Relaxed crystal structures

GaSnVO5 (P-1), relaxed in r2SCAN+U:
{"group": "P-1", "cell": {"a": 3.144, "b": 6.311, "c": 10.796, "alpha": 92.21, "beta": 91.02, "gamma": 104.13}, "sites": [["Ga", "2i", 0.0448, 0.1235, 0.156], ["Sn", "2i", 0.2745, 0.5339, 0.6284], ["V", "2i", 0.3309, 0.6482, 0.097], ["O", "2i", 0.1221, 0.2632, 0.3108], ["O", "2i", 0.152, 0.3274, 0.0317], ["O", "2i", 0.2125, 0.3987, 0.7959], ["O", "2i", 0.3188, 0.6471, 0.4465], ["O", "2i", 0.4682, 0.9692, 0.137]]}

Ga2Ti3V2O12 (C2/m), relaxed in r2SCAN+U:
{"group": "C2/m", "cell": {"a": 12.514, "b": 3.019, "c": 14.405, "beta": 115.63}, "sites": [["Ti", "2d", 0, 0.5, 0.5], ["Ti", "4i", 0.8718, 0, 0.3018], ["Ga", "4i", 0.124, 0, 0.1309], ["V", "4i", 0.3632, 0, 0.0808], ["O", "4i", 0.1783, 0, 0.0281], ["O", "4i", 0.5352, 0, 0.1142], ["O", "4i", 0.8787, 0, 0.1723], ["O", "4i", 0.2548, 0, 0.255], ["O", "4i", 0.4807, 0, 0.3564], ["O", "4i", 0.8889, 0, 0.4461]]}

GaV2O4F (C2/m), relaxed in r2SCAN+U:
{"group": "C2/m", "cell": {"a": 12.408, "b": 3.078, "c": 10.45, "beta": 90.38}, "sites": [["V", "4i", 0.7175, 0, 0.3638], ["Ga", "4i", 0.0584, 0, 0.1628], ["V", "4i", 0.3229, 0, 0.1001], ["O", "4i", 0.1636, 0, 0.0347], ["O", "4i", 0.479, 0, 0.1424], ["O", "4i", 0.794, 0, 0.2111], ["O", "4i", 0.1269, 0, 0.3185], ["F", "4i", 0.3132, 0, 0.4414]]}

GaV2O4F (C2/m), relaxed in r2SCAN+U:
{"group": "C2/m", "cell": {"a": 12.509, "b": 3.108, "c": 9.813, "beta": 100.83}, "sites": [["Ga", "4i", 0.1281, 0, 0.1402], ["V", "4i", 0.3982, 0, 0.1686], ["V", "4i", 0.7987, 0, 0.4077], ["O", "4i", 0.2632, 0, 0.2542], ["O", "4i", 0.5541, 0, 0.1639], ["O", "4i", 0.8629, 0, 0.0458], ["F", "4i", 0.9336, 0, 0.3117], ["O", "4i", 0.6642, 0, 0.4691]]}

Ga2SnV4O10F2 (Cm), relaxed in r2SCAN+U:
{"group": "Cm", "cell": {"a": 12.364, "b": 3.1, "c": 14.63, "beta": 114.51}, "sites": [["Ga", "2a", 0.118, 0, 0.127], ["Ga", "2a", 0.8789, 0, 0.8734], ["Sn", "2a", 0.8658, 0, 0.3021], ["V", "2a", 0.3601, 0, 0.0796], ["V", "2a", 0.6377, 0, 0.9215], ["V", "2a", 0.482, 0, 0.5008], ["V", "2a", 0.1439, 0, 0.7152], ["O", "2a", 0.1752, 0, 0.0269], ["O", "2a", 0.5324, 0, 0.1104], ["O", "2a", 0.8753, 0, 0.1673], ["O", "2a", 0.2417, 0, 0.2528], ["O", "2a", 0.481, 0, 0.3648], ["O", "2a", 0.882, 0, 0.4526], ["O", "2a", 0.8219, 0, 0.9739], ["O", "2a", 0.4653, 0, 0.8886], ["O", "2a", 0.1244, 0, 0.8345], ["O", "2a", 0.7513, 0, 0.7511], ["F", "2a", 0.5185, 0, 0.6525], ["F", "2a", 0.1078, 0, 0.5626]]}

GaCrVO4F (C2/m), relaxed in r2SCAN+U:
{"group": "C2/m", "cell": {"a": 12.254, "b": 3.066, "c": 10.362, "beta": 89.41}, "sites": [["V", "4i", 0.7163, 0, 0.3635], ["Ga", "4i", 0.054, 0, 0.1652], ["Cr", "4i", 0.3195, 0, 0.0961], ["O", "4i", 0.1628, 0, 0.0345], ["O", "4i", 0.4754, 0, 0.1427], ["O", "4i", 0.792, 0, 0.2087], ["O", "4i", 0.1238, 0, 0.3206], ["F", "4i", 0.3136, 0, 0.4394]]}

GaCrVO4Cl (C2/m), relaxed in r2SCAN+U:
{"group": "C2/m", "cell": {"a": 12.118, "b": 3.118, "c": 10.96, "beta": 90.36}, "sites": [["V", "4i", 0.7236, 0, 0.3444], ["Ga", "4i", 0.0563, 0, 0.1574], ["Cr", "4i", 0.3208, 0, 0.0905], ["O", "4i", 0.1623, 0, 0.0312], ["O", "4i", 0.4784, 0, 0.1367], ["O", "4i", 0.7939, 0, 0.1957], ["O", "4i", 0.1312, 0, 0.3026], ["Cl", "4i", 0.3582, 0, 0.4386]]}

GaCrVO4Br (C2/m), relaxed in r2SCAN+U:
{"group": "C2/m", "cell": {"a": 12.102, "b": 3.153, "c": 11.157, "beta": 89.9}, "sites": [["V", "4i", 0.7211, 0, 0.337], ["Ga", "4i", 0.0546, 0, 0.1547], ["Cr", "4i", 0.3202, 0, 0.0884], ["O", "4i", 0.1618, 0, 0.0305], ["O", "4i", 0.478, 0, 0.1343], ["O", "4i", 0.7922, 0, 0.1909], ["O", "4i", 0.1293, 0, 0.2972], ["Br", "4i", 0.3671, 0, 0.4351]]}

GaCrVO4Cl (P-1), relaxed in r2SCAN+U:
{"group": "P-1", "cell": {"a": 3.121, "b": 6.281, "c": 10.975, "alpha": 92.06, "beta": 91, "gamma": 104.06}, "sites": [["Ga", "2i", 0.0453, 0.1258, 0.1543], ["Cr", "2i", 0.2827, 0.5472, 0.6502], ["V", "2i", 0.3319, 0.6443, 0.0975], ["O", "2i", 0.1281, 0.276, 0.3038], ["O", "2i", 0.1493, 0.3254, 0.0296], ["O", "2i", 0.2183, 0.4086, 0.7996], ["O", "2i", 0.467, 0.9673, 0.139], ["Cl", "2i", 0.3512, 0.7145, 0.4421]]}

GaCrVO4Cl (C2/m), relaxed in r2SCAN+U:
{"group": "C2/m", "cell": {"a": 12.691, "b": 3.111, "c": 10.153, "beta": 101.85}, "sites": [["Ga", "4i", 0.1283, 0, 0.1319], ["V", "4i", 0.3966, 0, 0.1647], ["Cr", "4i", 0.7932, 0, 0.4022], ["O", "4i", 0.2607, 0, 0.2518], ["O", "4i", 0.5527, 0, 0.1461], ["O", "4i", 0.8571, 0, 0.0472], ["Cl", "4i", 0.9664, 0, 0.3441], ["O", "4i", 0.6692, 0, 0.4805]]}
